Relaxed surfaces of Ag2CdGeTe2Se2 (C2)

Miller indices refer to the conventional cell with roughly a = 8.8 Å, b = 12.0 Å, c = 6.2 Å, beta = 135.0°. A slab's termination, or an adsorbate's site, needn't be the most stable one. Unless it was free, the lattice is the bulk crystal's, which may come from another functional.

A (11-1) slab (6 Ag, 3 Cd, 3 Ge, 6 Se and 6 Te atoms), relaxed in r2SCAN with the first 10 atoms held:
24
Lattice="6.2268 0 0 3.0895 6.7508 0 0 0 30.2239" pbc="T T F"
Se 1.714 3.23 11.859
Ag 6.251 1.26 12.782
Te 4.709 5.874 13.565
Ag 3.137 3.637 14.041
Se 4.56 1.605 14.93
Ge 6.251 6.504 15.558
Te 7.793 4.502 16.158
Cd 6.275 2.248 16.878
Se 1.762 0.276 17.442
Ag 3.161 5.056 18.365
Te 2.145 2.149 7.579
Ag 6.195 3.435 8.285
Ag 0.401 0.507 8.817
Se 4.401 4.738 9.423
Ge 3.077 2.773 9.942
Te 4.628 0.767 10.591
Cd 6.245 5.207 11.357
Te 4.73 2.889 19.106
Ag 2.87 0.921 19.882
Se 7.537 5.559 20.228
Ge 6.237 3.681 21.105
Cd 3.429 6.091 21.642
Te 1.518 1.815 22.059
Se 4.896 4.356 22.86

A (11-1) slab (12 Ag, 6 Cd, 6 Ge, 12 Se and 12 Te atoms), relaxed in r2SCAN with the first 24 atoms held:
48
Lattice="6.2268 0 0 -0.0478 13.5017 0 0 0 31.1469" pbc="T T F"
Se 1.714 3.23 11.859
Se 4.804 9.981 11.859
Ag 0.024 1.26 12.782
Ag 3.113 8.011 12.782
Te 4.709 5.874 13.565
Te 1.572 12.625 13.565
Ag 3.137 3.637 14.041
Ag 0 10.388 14.041
Se 4.56 1.605 14.93
Se 1.423 8.356 14.93
Ge 0.024 6.504 15.558
Ge 3.113 13.255 15.558
Te 1.566 4.502 16.158
Te 4.655 11.253 16.158
Cd 0.048 2.248 16.878
Cd 3.137 8.999 16.878
Se 1.762 0.276 17.442
Se 4.851 7.026 17.442
Ag 3.161 5.056 18.365
Ag 0.024 11.807 18.365
Te 4.757 2.92 19.147
Te 1.619 9.671 19.147
Ag 3.185 0.683 19.623
Ag 0.048 7.434 19.623
Te 2.08 2.013 7.696
Te 5.021 9.019 7.674
Ag 6.164 3.342 8.375
Ag 3.449 7.289 8.892
Ag 0.509 0.197 9.002
Se 1.432 11.293 9.277
Se 4.348 4.696 9.424
Ge 6.141 9.549 9.852
Ge 3.109 2.695 9.968
Te 4.632 0.687 10.647
Te 1.438 7.527 10.65
Cd 0.018 5.207 11.245
Cd 3.053 11.854 11.228
Se 4.481 12.065 20.414
Se 1.51 5.38 20.453
Ge 0.197 3.448 21.066
Ge 3.217 10.119 21.141
Te 1.355 1.229 21.805
Cd 3.666 5.871 21.786
Te 4.89 8.318 21.944
Cd 0.31 11.95 21.857
Ag 3.556 2.426 22.521
Se 5.252 4.169 23.035
Se 2.094 10.732 23.111

A (110) slab (6 Ag, 3 Cd, 3 Ge, 6 Se and 6 Te atoms), relaxed in r2SCAN with the first 11 atoms held:
24
Lattice="6.3162 0 0 -3.1345 6.73 0 0 0 30.2621" pbc="T T F"
Ag 3.205 0.135 12.021
Te 4.908 2.216 12.72
Cd 3.229 4.391 13.312
Se -1.654 6.492 14.137
Ge 0.071 1.604 14.766
Te 1.549 3.633 15.434
Ag 0.094 5.92 16.026
Se 4.977 1.066 16.637
Ag 3.252 3.015 17.542
Te -1.361 5.097 18.241
Cd 0.094 0.542 18.832
Te 1.787 6.008 7.179
Cd 3.621 1.311 8.466
Se -1.671 3.719 8.507
Ge 3.164 5.428 9.223
Te 1.398 0.77 10.03
Ag -0.044 3.134 10.425
Se 1.781 4.904 11.16
Se 1.543 2.659 19.62
Ge 0.147 4.506 20.276
Te 1.478 6.658 20.997
Ag 3.582 2.564 21.118
Ag 3.54 5.345 21.94
Se -0.852 3.814 22.329

A (130) slab (8 Ag, 4 Cd, 4 Ge, 8 Se and 8 Te atoms), relaxed in r2SCAN with the first 12 atoms held:
32
Lattice="6.3162 0 0 -3.0875 11.0831 0 0 0 27.3778" pbc="T T F"
Cd 0.094 7.325 11.255
Te 1.774 5.145 11.825
Ag 0.071 2.991 12.256
Se 1.795 0.851 12.443
Ag 3.276 10.003 12.847
Te -1.585 7.725 13.474
Ge 3.252 5.633 13.904
Se 4.662 3.722 14.277
Cd 3.229 1.49 14.607
Te 1.821 10.392 15.178
Ag 0.118 8.239 15.609
Se 1.842 6.098 15.795
Se 1.423 4.368 7.293
Ge 0.927 6.577 8.07
Te -1.134 11.033 8.338
Cd 0.477 2.287 8.556
Se -1.317 6.614 9.082
Ag 3.007 4.803 9.345
Ag 3.757 8.967 9.474
Te 4.59 2.593 10.168
Ge 3.234 0.385 10.554
Se 1.559 9.545 10.883
Ag -0.273 4.536 16.373
Te 1.38 2.034 16.697
Ge -2.951 10.872 17.233
Se -1.606 8.948 17.567
Cd 3.221 6.711 18.082
Ag 3.41 1.252 18.174
Te -0.965 5.053 18.928
Ag 0.637 9.238 18.883
Se 5.333 0.15 19.278
Te 1.04 6.756 19.898
